Relaxed point defects in RbTe2Sc2Sb2Li3 (R3m)

Each is one defect in a periodic cell, named by the atoms that it adds and removes. Nearby atoms may have rearranged, and its site needn't be the most stable one. Unless it was free, the lattice is the bulk crystal's, which may come from another functional.

One interstitial Sb atom (Li21Rb7Sb15Sc14Te14, charge +2, atomic moments summing to 0.7 μB), loosely relaxed in r2SCAN+rVV10:
71
Lattice="-10.9435 3.791 0 -2.1887 11.3729 0 -2.1887 -1.2637 -15.2932" pbc="T T T"
Rb -8.831 2.482 -15.209
Rb -4.349 2.48 -15.198
Rb -13.067 2.594 -15.236
Rb -11.043 6.462 -15.212
Rb -13.063 10.176 -15.222
Rb -8.815 10.192 -15.235
Te -8.756 5.104 -12.76
Te -4.399 5.105 -12.759
Te -6.591 1.307 -12.701
Te -13.134 5.096 -12.706
Te -10.945 8.902 -12.689
Te -6.578 8.906 -12.745
Te -13.15 12.667 -12.687
Sc -4.381 0.049 -11.189
Sc -10.935 3.845 -11.193
Sc -6.568 3.852 -11.202
Sc -13.153 7.639 -11.19
Sc -8.746 7.616 -11.201
Sc -4.399 7.616 -11.202
Sc -10.957 11.419 -11.167
Sb -8.774 2.572 -9.503
Sb -4.386 2.581 -9.528
Sb -10.947 6.369 -9.541
Sb -6.563 6.361 -9.509
Sb -8.74 10.144 -9.506
Sb -13.148 10.155 -9.502
Sb -4.386 10.158 -9.538
Li -6.576 1.311 -8.797
Li -2.196 1.311 -8.789
Li -8.764 5.101 -8.78
Li -10.95 8.891 -8.797
Li -6.556 8.882 -8.758
Li -13.162 12.684 -8.765
Li -4.381 5.089 -8.737
Li -6.567 3.84 -7.785
Li -2.179 3.824 -7.784
Li -10.958 3.869 -7.79
Li -8.788 7.607 -7.804
Li -4.381 7.618 -7.843
Li -10.954 11.411 -7.798
Li -6.57 11.431 -7.801
Li -10.963 6.367 -6.75
Li -4.378 10.162 -6.768
Li -4.386 2.533 -6.738
Li -8.721 2.646 -6.724
Li -6.57 6.388 -6.685
Li -13.156 10.157 -6.673
Li -8.812 10.189 -6.739
Sb -2.193 1.285 -5.929
Sb -4.39 5.029 -5.895
Sb -8.781 5.152 -5.929
Sb -10.933 8.892 -5.933
Sb -6.623 8.94 -5.886
Sb -13.073 12.723 -5.887
Sb -8.788 12.675 -5.936
Sc -1.964 3.705 -4.331
Sc -6.775 3.779 -4.287
Sb -4.389 8.142 -4.324
Sc -6.637 11.509 -4.277
Sc -10.894 3.91 -4.246
Sc -8.851 7.636 -4.23
Sc -10.839 11.425 -4.218
Sc -4.418 5.435 -3.146
Te -8.689 10.18 -2.658
Te -4.363 2.654 -2.639
Te -10.933 6.344 -2.606
Te -4.401 10.449 -2.578
Te -11.031 13.876 -2.624
Te -6.947 6.243 -2.463
Te -1.858 6.216 -2.511
Rb -4.387 7.738 -0.024

One interstitial Rb atom (Li21Rb8Sb14Sc14Te14, charge +1), relaxed in r2SCAN+rVV10:
71
Lattice="-10.9435 3.791 0 -2.1887 11.3729 0 -2.1887 -1.2637 -15.2932" pbc="T T T"
Te -8.762 5.083 -12.838
Te -10.919 8.827 -12.839
Te -6.597 8.825 -12.84
Te -13.134 12.635 -12.784
Te -2.275 1.191 -12.699
Te -6.582 1.363 -12.697
Te -4.291 5.016 -12.703
Sc -10.934 3.781 -11.217
Sc -6.564 3.851 -11.179
Sc -13.087 7.555 -11.185
Sc -8.753 7.586 -11.219
Sc -4.371 7.595 -11.218
Sc -6.611 11.347 -11.178
Sc -10.949 11.375 -11.217
Sb -8.761 2.541 -9.557
Sb -10.923 6.309 -9.562
Sb -6.567 6.353 -9.558
Sb -13.12 10.113 -9.567
Sb -8.77 10.103 -9.557
Sb -4.384 10.097 -9.564
Sb -4.376 2.533 -9.538
Li -6.571 1.267 -8.776
Li -2.187 1.254 -8.785
Li -8.743 5.058 -8.755
Li -4.379 5.066 -8.782
Li -10.949 8.836 -8.767
Li -13.134 12.634 -8.772
Li -6.574 8.861 -8.734
Li -2.201 3.781 -7.752
Li -10.947 3.782 -7.745
Li -6.555 3.794 -7.731
Li -8.768 7.586 -7.733
Li -4.374 7.578 -7.739
Li -10.941 11.368 -7.745
Li -6.563 11.399 -7.727
Li -8.759 2.528 -6.714
Li -4.377 2.536 -6.698
Li -10.951 6.312 -6.714
Li -6.577 6.331 -6.714
Li -13.125 10.102 -6.72
Li -8.745 10.113 -6.713
Li -4.382 10.094 -6.721
Sb -2.196 1.24 -5.939
Sb -8.763 5.056 -5.923
Sb -4.391 5.071 -5.938
Sb -10.927 8.841 -5.938
Sb -6.571 8.845 -5.895
Sb -13.138 12.624 -5.926
Sb -8.754 12.636 -5.925
Sc -10.947 3.761 -4.287
Sc -6.595 3.803 -4.287
Sc -2.189 3.791 -4.326
Sc -8.768 7.579 -4.263
Sc -4.374 7.574 -4.267
Sc -10.926 11.389 -4.29
Sc -6.568 11.383 -4.266
Te -4.381 2.608 -2.759
Te -11.001 6.276 -2.754
Te -2.115 6.293 -2.756
Te -6.567 6.319 -2.657
Te -8.755 10.122 -2.659
Te -4.369 10.11 -2.658
Te -10.942 13.905 -2.698
Rb -6.576 8.852 -0.23
Rb -6.607 3.82 -0.055
Rb -2.184 3.798 -0.054
Rb -2.192 11.31 -0.055
Rb -10.891 11.395 -0.055
Rb -9.247 7.271 -0.025
Rb -3.882 7.29 -0.036
Rb -6.534 11.961 -0.034

One interstitial Li atom (Li22Rb7Sb14Sc14Te14, charge +1), loosely relaxed in r2SCAN+rVV10:
71
Lattice="-10.9435 3.791 0 -2.1887 11.3729 0 -2.1887 -1.2637 -15.2932" pbc="T T T"
Rb -13.11 2.524 -15.273
Rb -8.768 2.508 -15.263
Rb -4.379 2.53 -15.28
Rb -10.986 6.301 -15.269
Rb -6.535 6.295 -15.276
Rb -13.145 10.13 -15.27
Rb -8.745 10.156 -15.273
Te -6.57 1.271 -12.699
Te -4.375 5.046 -12.703
Te -13.141 5.052 -12.704
Te -8.756 5.052 -12.716
Te -10.945 8.846 -12.716
Te -6.569 8.847 -12.72
Te -13.132 12.635 -12.702
Sc -10.942 3.793 -11.174
Sc -6.567 3.8 -11.173
Sc -13.124 7.585 -11.178
Sc -8.748 7.586 -11.179
Sc -4.379 7.586 -11.172
Sc -10.936 11.371 -11.173
Sc -6.566 11.366 -11.171
Sb -8.754 2.53 -9.517
Sb -4.374 2.531 -9.52
Sb -10.943 6.323 -9.52
Sb -6.565 6.331 -9.498
Sb -13.128 10.11 -9.518
Sb -8.745 10.106 -9.496
Sb -4.385 10.107 -9.496
Li -6.565 1.267 -8.752
Li -8.759 5.055 -8.751
Li -13.131 12.633 -8.75
Li -2.19 1.265 -8.748
Li -4.377 5.056 -8.749
Li -10.944 8.844 -8.745
Li -6.567 8.846 -8.69
Li -10.952 3.786 -7.737
Li -6.566 3.799 -7.735
Li -2.19 3.791 -7.739
Li -8.761 7.579 -7.723
Li -4.369 7.578 -7.722
Li -10.936 11.37 -7.734
Li -6.564 11.382 -7.721
Li -8.758 2.527 -6.703
Li -4.376 2.532 -6.705
Li -10.95 6.319 -6.707
Li -6.566 6.332 -6.661
Li -13.129 10.102 -6.704
Li -8.742 10.102 -6.658
Li -4.39 10.103 -6.656
Sb -2.186 1.271 -5.89
Sb -8.763 5.044 -5.896
Sb -4.377 5.043 -5.893
Sb -10.954 8.845 -5.888
Sb -13.126 12.63 -5.894
Sb -8.761 12.643 -5.896
Sb -6.569 8.842 -5.787
Sc -8.889 7.509 -4.272
Sc -4.254 7.498 -4.27
Sc -6.569 11.524 -4.27
Sc -10.919 3.801 -4.241
Sc -6.577 3.763 -4.242
Sc -2.188 3.788 -4.228
Sc -10.968 11.394 -4.243
Li -6.569 8.85 -2.894
Te -10.942 13.901 -2.652
Te -4.383 2.563 -2.642
Te -10.966 6.292 -2.631
Te -6.567 6.282 -2.619
Te -2.152 6.31 -2.624
Te -8.787 10.146 -2.617
Te -4.344 10.132 -2.609

One interstitial Sc atom (Li21Rb7Sb14Sc15Te14, charge +3), relaxed in r2SCAN+rVV10:
71
Lattice="-10.9435 3.791 0 -2.1887 11.3729 0 -2.1887 -1.2637 -15.2932" pbc="T T T"
Rb -8.773 2.485 -15.164
Rb -4.378 2.528 -15.18
Rb -13.161 10.149 -15.167
Rb -15.273 13.897 -15.17
Rb -11.039 6.274 -15.137
Rb -6.488 6.262 -15.146
Rb -8.747 10.22 -15.147
Te -8.76 5.057 -12.671
Te -10.937 8.848 -12.681
Te -6.568 8.841 -12.684
Te -6.568 1.277 -12.637
Te -13.154 5.034 -12.645
Te -4.371 5.051 -12.648
Te -13.137 12.632 -12.64
Sc -8.741 7.59 -11.151
Sc -10.943 3.795 -11.14
Sc -6.562 3.811 -11.136
Sc -13.118 7.583 -11.147
Sc -4.385 7.59 -11.134
Sc -10.934 11.365 -11.139
Sc -6.57 11.355 -11.131
Sb -8.753 2.532 -9.48
Sb -4.372 2.534 -9.475
Sb -10.937 6.324 -9.483
Sb -13.126 10.11 -9.477
Sb -6.562 6.35 -9.437
Sb -8.734 10.096 -9.434
Sb -4.393 10.103 -9.434
Li -6.567 1.269 -8.767
Li -8.754 5.054 -8.768
Li -13.125 12.636 -8.763
Li -2.185 1.268 -8.749
Li -4.375 5.057 -8.744
Li -10.946 8.844 -8.741
Li -6.563 8.85 -8.624
Li -10.952 3.787 -7.78
Li -6.561 3.808 -7.774
Li -2.193 3.79 -7.777
Li -8.783 7.561 -7.771
Li -4.338 7.569 -7.759
Li -10.927 11.362 -7.774
Li -6.568 11.42 -7.762
Li -8.755 2.522 -6.715
Li -4.381 2.535 -6.706
Li -10.948 6.321 -6.714
Li -13.129 10.1 -6.706
Li -6.553 6.344 -6.639
Li -8.734 10.082 -6.632
Li -4.403 10.113 -6.638
Sb -2.168 1.282 -5.863
Sb -8.738 5.034 -5.89
Sb -4.38 5.029 -5.854
Sb -10.963 8.859 -5.855
Sb -13.127 12.65 -5.878
Sb -8.777 12.624 -5.876
Sb -6.558 8.843 -5.647
Sc -9.063 7.42 -4.28
Sc -4.087 7.404 -4.272
Sc -6.553 11.717 -4.275
Sc -6.585 3.696 -4.239
Sc -10.841 3.834 -4.232
Sc -2.188 3.786 -4.197
Sc -11.021 11.433 -4.235
Sc -6.568 8.846 -2.872
Te -4.379 2.621 -2.566
Te -11.006 6.267 -2.564
Te -2.11 6.284 -2.564
Te -4.259 10.196 -2.571
Te -10.94 13.902 -2.619
Te -6.576 6.171 -2.549
Te -8.883 10.183 -2.548

One interstitial Sc atom (Li21Rb7Sb14Sc15Te14, charge +2, atomic moments summing to 0.7 μB), relaxed in r2SCAN+rVV10:
71
Lattice="-10.9435 3.791 0 -2.1887 11.3729 0 -2.1887 -1.2637 -15.2932" pbc="T T T"
Rb -13.093 2.528 -15.203
Rb -8.772 2.45 -15.185
Rb -4.377 2.531 -15.207
Rb -11.043 6.275 -15.172
Rb -6.484 6.267 -15.172
Rb -13.183 10.166 -15.179
Rb -8.731 10.22 -15.173
Te -13.157 5.036 -12.657
Te -4.372 5.042 -12.652
Te -8.759 5.051 -12.691
Te -10.94 8.848 -12.697
Te -6.564 8.843 -12.696
Te -6.563 1.278 -12.645
Te -13.143 12.636 -12.646
Sc -8.742 7.588 -11.156
Sc -10.944 3.8 -11.141
Sc -6.566 3.809 -11.135
Sc -13.116 7.582 -11.145
Sc -4.388 7.589 -11.133
Sc -10.933 11.364 -11.14
Sc -6.566 11.356 -11.13
Sb -8.753 2.529 -9.492
Sb -4.372 2.533 -9.483
Sb -10.934 6.326 -9.49
Sb -13.13 10.11 -9.487
Sb -6.564 6.346 -9.45
Sb -8.736 10.096 -9.449
Sb -4.389 10.108 -9.449
Li -8.754 5.05 -8.752
Li -6.568 1.267 -8.749
Li -2.182 1.272 -8.734
Li -4.377 5.055 -8.727
Li -10.947 8.845 -8.725
Li -13.127 12.636 -8.75
Li -6.562 8.851 -8.621
Li -10.946 3.791 -7.747
Li -6.568 3.805 -7.742
Li -2.186 3.795 -7.735
Li -8.78 7.562 -7.747
Li -4.343 7.572 -7.735
Li -10.933 11.357 -7.74
Li -6.566 11.416 -7.737
Li -8.756 2.51 -6.71
Li -4.382 2.536 -6.698
Li -10.936 6.329 -6.688
Li -13.136 10.101 -6.7
Li -6.566 6.337 -6.632
Li -8.743 10.08 -6.626
Li -4.398 10.118 -6.632
Sb -2.17 1.289 -5.871
Sb -8.745 5.01 -5.899
Sb -4.383 5.029 -5.857
Sb -10.971 8.863 -5.865
Sb -13.134 12.643 -5.881
Sb -8.775 12.625 -5.879
Sb -6.554 8.846 -5.689
Sc -4.112 7.418 -4.261
Sc -8.963 7.452 -4.273
Sc -6.554 11.681 -4.262
Sc -6.587 3.709 -4.234
Sc -10.858 3.844 -4.231
Sc -2.171 3.788 -4.199
Sc -11.012 11.419 -4.237
Sc -6.644 8.811 -2.891
Te -4.36 2.607 -2.577
Te -10.994 6.276 -2.569
Te -2.109 6.296 -2.57
Te -4.295 10.163 -2.577
Te -10.955 13.908 -2.626
Te -6.513 6.138 -2.52
Te -8.876 10.283 -2.511

Te in place of one Rb atom (Li21Rb6Sb14Sc14Te15, charge -1), relaxed in r2SCAN+rVV10:
70
Lattice="-10.9435 3.791 0 -2.1887 11.3729 0 -2.1887 -1.2637 -15.2932" pbc="T T T"
Rb -4.285 2.321 -15.283
Rb -8.845 2.544 -15.263
Rb -10.96 6.272 -15.276
Rb -6.519 6.374 -15.277
Rb -8.681 10.117 -15.288
Rb -13.281 10.304 -15.286
Te -6.573 1.268 -12.707
Te -13.103 5.012 -12.7
Te -4.37 5.029 -12.716
Te -8.736 5.074 -12.702
Te -10.945 8.868 -12.743
Te -13.165 12.681 -12.681
Te -6.567 8.836 -12.643
Sc -6.551 3.799 -11.151
Sc -13.099 7.562 -11.177
Sc -8.739 7.607 -11.154
Sc -4.371 7.596 -11.152
Sc -10.958 11.4 -11.165
Sc -6.53 11.359 -11.159
Sc -10.932 3.809 -11.134
Sb -8.742 2.545 -9.488
Sb -4.342 2.524 -9.511
Sb -10.931 6.338 -9.476
Sb -6.564 6.329 -9.456
Sb -13.115 10.126 -9.509
Sb -8.731 10.118 -9.478
Sb -4.356 10.12 -9.456
Li -6.546 1.278 -8.773
Li -4.357 5.053 -8.768
Li -2.16 1.27 -8.667
Li -8.759 5.056 -8.669
Li -10.933 8.872 -8.729
Li -6.544 8.854 -8.682
Li -13.107 12.652 -8.672
Li -6.564 3.802 -7.696
Li -2.147 3.805 -7.698
Li -8.787 7.572 -7.706
Li -4.345 7.592 -7.685
Li -10.904 11.39 -7.68
Li -6.54 11.379 -7.703
Li -10.933 3.814 -7.58
Li -4.344 2.508 -6.706
Li -13.092 10.124 -6.69
Li -8.774 2.554 -6.637
Li -10.931 6.33 -6.615
Li -6.56 6.355 -6.618
Li -8.704 10.106 -6.647
Li -4.339 10.135 -6.616
Sb -4.342 5.018 -5.956
Sb -8.767 12.665 -5.961
Sb -10.912 8.871 -5.906
Sb -2.171 1.277 -5.805
Sb -8.75 5.066 -5.837
Sb -6.494 8.895 -5.768
Sb -13.12 12.629 -5.822
Sc -6.542 3.827 -4.257
Sc -4.277 7.345 -4.274
Sc -6.734 11.563 -4.266
Sc -2.138 3.787 -4.236
Sc -8.718 7.626 -4.221
Sc -10.936 11.375 -4.229
Sc -10.963 3.768 -3.828
Te -4.761 9.888 -2.884
Te -10.861 6.505 -2.701
Te -10.749 13.87 -2.727
Te -4.347 2.577 -2.632
Te -6.541 6.28 -2.648
Te -2.152 6.296 -2.607
Te -8.793 10.171 -2.615
Te -3.009 10.899 -0.956

Te in place of one Rb atom (Li21Rb6Sb14Sc14Te15, charge -3), loosely relaxed in r2SCAN+rVV10:
70
Lattice="-10.9435 3.791 0 -2.1887 11.3729 0 -2.1887 -1.2637 -15.2932" pbc="T T T"
Te -6.602 1.274 -12.76
Te -8.742 5.062 -12.75
Te -10.957 8.849 -12.814
Te -4.377 5.023 -12.744
Te -13.126 5.038 -12.63
Te -6.565 8.849 -12.625
Te -13.157 12.651 -12.613
Sc -6.572 3.786 -11.168
Sc -13.109 7.57 -11.172
Sc -8.767 7.591 -11.183
Sc -10.964 11.38 -11.178
Sc -6.558 11.377 -11.152
Sc -10.938 3.801 -11.118
Sc -4.379 7.581 -11.14
Sb -8.743 2.532 -9.483
Sb -4.361 2.53 -9.512
Sb -10.933 6.334 -9.486
Sb -6.596 6.286 -9.517
Sb -13.136 10.118 -9.507
Sb -8.774 10.116 -9.543
Sb -4.376 10.117 -9.458
Li -6.548 1.254 -8.766
Li -4.386 5.057 -8.759
Li -6.591 8.829 -8.791
Li -10.949 8.863 -8.754
Li -2.162 1.263 -8.65
Li -13.13 12.658 -8.658
Li -8.786 5.035 -8.632
Li -6.568 3.763 -7.688
Li -2.173 3.807 -7.683
Li -8.773 7.585 -7.689
Li -4.4 7.603 -7.674
Li -10.934 11.387 -7.689
Li -6.55 11.354 -7.685
Li -10.955 3.781 -7.415
Li -4.354 2.511 -6.677
Li -6.595 6.299 -6.689
Li -13.125 10.133 -6.686
Li -8.758 10.11 -6.735
Li -8.759 2.527 -6.582
Li -10.936 6.316 -6.599
Li -4.375 10.117 -6.56
Sb -4.38 5.053 -5.972
Sb -6.593 8.832 -5.989
Sb -10.938 8.86 -5.971
Sb -8.741 12.616 -5.98
Sb -2.179 1.268 -5.817
Sb -8.76 5.049 -5.817
Sb -13.136 12.631 -5.823
Sc -6.519 3.812 -4.288
Sc -2.233 3.822 -4.289
Sc -4.384 7.534 -4.292
Sc -8.714 7.623 -4.281
Sc -10.927 11.306 -4.295
Sc -6.628 11.388 -4.295
Sc -10.926 3.8 -3.315
Te -10.944 6.655 -2.776
Te -4.657 9.952 -2.788
Te -10.656 13.726 -2.797
Te -4.369 2.547 -2.663
Te -6.55 6.308 -2.66
Te -2.206 6.318 -2.663
Te -8.746 10.114 -2.631
Te -10.907 3.779 -0.482
Rb -2.086 3.56 -0.018
Rb -6.856 3.816 -0.023
Rb -8.87 7.35 -0.023
Rb -4.211 7.809 -0.023
Rb -6.307 11.39 -0.032
Rb -11.098 11.597 -0.028

Te in place of one Li atom (Li20Rb7Sb14Sc14Te15, charge +1), relaxed in r2SCAN+rVV10:
70
Lattice="-10.9435 3.791 0 -2.1887 11.3729 0 -2.1887 -1.2637 -15.2932" pbc="T T T"
Rb -4.374 2.458 -15.267
Rb -6.618 6.342 -15.278
Rb -8.763 10.08 -15.284
Te -4.289 5.014 -12.859
Te -6.527 8.85 -12.755
Te -13.082 12.636 -12.783
Te -6.535 1.172 -12.711
Te -8.732 5.013 -12.742
Te -13.05 5.052 -12.704
Te -10.908 8.817 -12.731
Sc -6.458 3.738 -11.264
Sc -4.307 7.529 -11.262
Sc -4.263 0.002 -11.187
Sc -10.879 3.718 -11.188
Sc -8.669 7.535 -11.219
Sc -13.135 7.631 -11.214
Sc -10.972 11.348 -11.205
Sb -6.336 6.19 -9.743
Sb -8.717 2.492 -9.527
Sb -4.341 2.504 -9.524
Sb -10.945 6.304 -9.532
Sb -13.112 10.12 -9.518
Sb -8.732 10.111 -9.547
Sb -4.33 10.103 -9.524
Li -8.628 5.055 -8.886
Li -6.52 8.734 -8.878
Li -6.542 1.248 -8.689
Li -2.191 1.245 -8.671
Li -4.295 5.004 -8.696
Li -13.11 12.649 -8.708
Li -10.975 8.869 -8.626
Li -4.351 7.59 -7.762
Li -10.913 3.85 -7.695
Li -6.522 3.755 -7.74
Te -8.752 7.569 -7.68
Li -6.599 11.314 -7.683
Li -2.212 3.784 -7.625
Li -10.982 11.41 -7.649
Li -8.774 2.543 -6.702
Li -4.397 2.516 -6.683
Li -6.525 6.292 -6.75
Li -4.376 10.129 -6.719
Li -13.211 10.165 -6.699
Li -10.995 6.431 -6.497
Li -8.876 10.105 -6.509
Sb -2.237 1.269 -5.865
Sb -4.391 5.045 -5.875
Sb -6.56 8.859 -5.851
Sb -13.17 12.665 -5.864
Sb -8.785 12.67 -5.862
Sb -8.777 5.052 -5.835
Sb -11.175 8.983 -5.648
Sc -11.069 3.794 -4.199
Sc -6.524 3.812 -4.188
Sc -4.366 7.527 -4.174
Sc -8.845 7.638 -4.176
Sc -6.633 11.448 -4.199
Sc -2.254 3.851 -4.134
Sc -11.05 11.435 -4.137
Te -6.607 6.345 -2.657
Te -4.458 10.103 -2.675
Te -10.979 14.002 -2.683
Te -4.422 2.533 -2.598
Te -10.987 6.331 -2.627
Te -8.787 10.157 -2.639
Te -2.263 6.36 -2.519
Rb -0.018 0.006 -0.021
Rb -6.54 3.807 -0.008
Rb -8.755 7.593 -0.012
Rb -10.897 11.42 -0.028

Te in place of one Li atom (Li20Rb7Sb14Sc14Te15, charge +3), loosely relaxed in r2SCAN+rVV10:
70
Lattice="-10.9435 3.791 0 -2.1887 11.3729 0 -2.1887 -1.2637 -15.2932" pbc="T T T"
Rb -4.365 2.548 -15.251
Te -13.144 12.642 -12.763
Te -6.573 1.197 -12.682
Te -8.729 5.024 -12.748
Te -13.078 5.089 -12.696
Te -4.429 5.082 -12.683
Te -10.988 8.842 -12.745
Te -6.551 8.865 -12.747
Sc -8.751 7.584 -11.31
Sc -4.27 0.027 -11.21
Sc -10.885 3.738 -11.223
Sc -6.586 3.694 -11.215
Sc -13.206 7.651 -11.213
Sc -4.351 7.66 -11.209
Sc -11.029 11.362 -11.222
Sb -10.971 6.303 -9.577
Sb -6.542 6.303 -9.578
Sb -8.749 10.141 -9.601
Sb -8.754 2.482 -9.524
Sb -4.378 2.531 -9.53
Sb -13.179 10.136 -9.527
Sb -4.333 10.143 -9.52
Li -8.754 4.989 -8.819
Li -11.003 8.881 -8.837
Li -6.516 8.877 -8.819
Li -6.55 1.261 -8.701
Li -2.204 1.277 -8.694
Li -4.383 5.04 -8.695
Li -13.133 12.639 -8.705
Li -10.952 3.776 -7.699
Li -6.554 3.772 -7.691
Li -2.204 3.792 -7.694
Te -8.763 7.581 -7.698
Li -4.361 7.58 -7.695
Li -10.954 11.393 -7.698
Li -6.556 11.386 -7.689
Li -8.768 2.525 -6.711
Li -4.374 2.525 -6.704
Li -13.13 10.124 -6.718
Li -4.357 10.098 -6.712
Li -10.994 6.285 -6.57
Li -6.511 6.286 -6.574
Li -8.753 10.172 -6.581
Sb -2.232 1.23 -5.888
Sb -4.332 5.027 -5.884
Sb -13.128 12.631 -5.88
Sb -8.752 12.68 -5.885
Sb -8.758 5.02 -5.81
Sb -10.97 8.863 -5.831
Sb -6.534 8.862 -5.831
Sc -2.223 3.709 -4.19
Sc -11.056 3.765 -4.191
Sc -6.474 3.798 -4.181
Sc -4.301 7.512 -4.19
Sc -6.619 11.429 -4.178
Sc -10.918 11.479 -4.184
Sc -8.757 7.582 -4.1
Te -2.131 6.279 -2.692
Te -4.446 10.066 -2.667
Te -10.94 13.979 -2.684
Te -4.364 2.522 -2.596
Te -10.965 6.304 -2.636
Te -6.527 6.318 -2.642
Te -8.768 10.142 -2.628
Rb -0.031 0.029 -0.045
Rb -6.544 3.784 -0.016
Rb -8.727 7.582 -0.027
Rb -4.342 7.58 -0.043
Rb -6.581 11.342 -0.01
Rb -10.992 11.379 -0.037

Te in place of one Li atom (Li20Rb7Sb14Sc14Te15, charge -1), relaxed in r2SCAN+rVV10:
70
Lattice="-10.9435 3.791 0 -2.1887 11.3729 0 -2.1887 -1.2637 -15.2932" pbc="T T T"
Rb -2.205 -1.247 -15.28
Rb -10.907 6.337 -15.268
Rb -8.71 10.132 -15.268
Te -4.503 5.137 -12.892
Te -13.143 12.493 -12.861
Te -6.504 1.321 -12.829
Te -8.705 4.977 -12.787
Te -13.096 5.074 -12.746
Te -6.571 8.836 -12.734
Te -10.895 8.904 -12.699
Sc -10.859 3.477 -11.289
Sc -13.423 7.754 -11.322
Sc -4.36 0.033 -11.192
Sc -6.535 3.797 -11.187
Sc -4.399 7.596 -11.163
Sc -10.846 11.506 -11.246
Sc -8.664 7.439 -11.08
Sb -11.341 6.051 -10.24
Li -10.949 8.86 -9.943
Sb -8.687 10.335 -9.612
Sb -8.756 2.569 -9.502
Sb -4.387 2.571 -9.528
Sb -6.419 6.231 -9.543
Sb -4.416 10.032 -9.502
Sb -13.113 10.143 -9.509
Li -2.274 1.196 -8.694
Li -6.571 1.378 -8.653
Li -6.752 8.741 -8.662
Li -4.25 5.018 -8.605
Li -8.634 5.064 -8.63
Li -13.124 12.667 -8.646
Te -9.829 7.311 -8.252
Li -12.633 7.613 -7.752
Li -10.925 11.166 -7.812
Li -4.418 7.587 -7.664
Li -6.628 11.334 -7.656
Li -6.5 3.839 -7.571
Li -10.902 3.966 -7.554
Li -8.724 2.445 -6.675
Li -4.288 2.587 -6.688
Li -6.711 6.403 -6.707
Li -8.795 9.936 -6.745
Li -4.345 10.133 -6.666
Li -13.143 10.098 -6.623
Sb -2.13 1.299 -5.89
Li -10.81 6.391 -5.853
Sb -8.701 12.606 -5.857
Sb -4.422 5.099 -5.821
Sb -6.534 8.881 -5.83
Sb -13.127 12.631 -5.838
Sb -8.656 4.915 -5.712
Sb -10.988 8.993 -5.529
Sc -10.878 3.722 -4.16
Sc -4.384 7.614 -4.186
Sc -6.513 11.406 -4.219
Sc -6.52 3.721 -4.148
Sc -2.236 3.904 -4.148
Sc -8.666 7.659 -4.109
Sc -10.941 11.445 -4.117
Te -4.324 2.517 -2.574
Te -10.915 6.325 -2.64
Te -6.543 6.312 -2.594
Te -4.355 10.15 -2.611
Te -8.671 10.171 -2.574
Te -2.241 6.403 -2.533
Te -10.916 13.903 -2.508
Rb -6.531 3.777 -0.01
Rb -2.135 3.815 -0.037
Rb -4.472 7.672 -0.023
Rb -10.903 11.288 -0.016

Te in place of one Li atom (Li20Rb7Sb14Sc14Te15, charge -3), relaxed in r2SCAN+rVV10:
70
Lattice="-10.9435 3.791 0 -2.1887 11.3729 0 -2.1887 -1.2637 -15.2932" pbc="T T T"
Rb -2.221 -1.182 -15.289
Rb -6.481 6.315 -15.29
Rb -8.796 10.026 -15.283
Rb -8.755 2.511 -15.236
Rb -4.389 2.522 -15.237
Rb -10.95 6.317 -15.231
Rb -13.137 10.116 -15.231
Te -6.566 1.099 -12.808
Te -8.623 5.133 -12.823
Te -6.555 8.839 -12.831
Te -13.268 12.705 -12.812
Te -4.342 5.046 -12.732
Te -13.147 5.062 -12.731
Te -10.958 8.813 -12.715
Sc -6.52 3.586 -11.34
Sc -10.771 3.902 -11.311
Sc -11.13 11.457 -11.314
Sc -13.123 7.563 -11.192
Sc -4.556 7.677 -10.962
Sc -8.548 7.704 -10.946
Sc -6.544 11.147 -10.944
Sb -6.587 5.809 -9.628
Sb -9.159 10.389 -9.628
Sb -3.95 10.361 -9.612
Sb -4.321 2.441 -9.509
Sb -8.748 2.527 -9.529
Sb -10.877 6.408 -9.489
Sb -13.242 10.118 -9.489
Te -6.567 8.826 -9.114
Li -6.553 1.342 -8.682
Li -2.114 1.342 -8.681
Li -4.363 4.941 -8.695
Li -8.827 5.029 -8.669
Li -11.032 8.888 -8.708
Li -13.077 12.603 -8.675
Li -4.419 7.546 -7.795
Li -8.747 7.622 -7.784
Li -6.548 11.346 -7.774
Li -10.92 3.808 -7.697
Li -6.585 3.758 -7.734
Li -2.187 3.802 -7.701
Li -10.965 11.392 -7.721
Li -8.761 2.523 -6.688
Li -4.376 2.507 -6.675
Li -10.93 6.338 -6.666
Li -6.583 6.316 -6.723
Li -13.16 10.121 -6.667
Li -8.756 10.116 -6.724
Li -4.381 10.093 -6.727
Sb -2.182 1.257 -5.835
Sb -8.758 5.047 -5.83
Sb -4.396 5.041 -5.837
Sb -10.955 8.862 -5.84
Sb -13.141 12.636 -5.827
Sb -8.764 12.632 -5.835
Sb -6.576 8.842 -5.618
Sc -10.94 3.791 -4.2
Sc -6.574 3.787 -4.194
Sc -2.193 3.785 -4.208
Sc -8.758 7.593 -4.174
Sc -4.393 7.57 -4.176
Sc -10.952 11.377 -4.205
Sc -6.575 11.364 -4.181
Te -4.374 2.53 -2.602
Te -10.952 6.337 -2.607
Te -6.573 6.291 -2.576
Te -2.178 6.307 -2.613
Te -8.793 10.128 -2.586
Te -4.354 10.126 -2.604
Te -10.944 13.905 -2.599
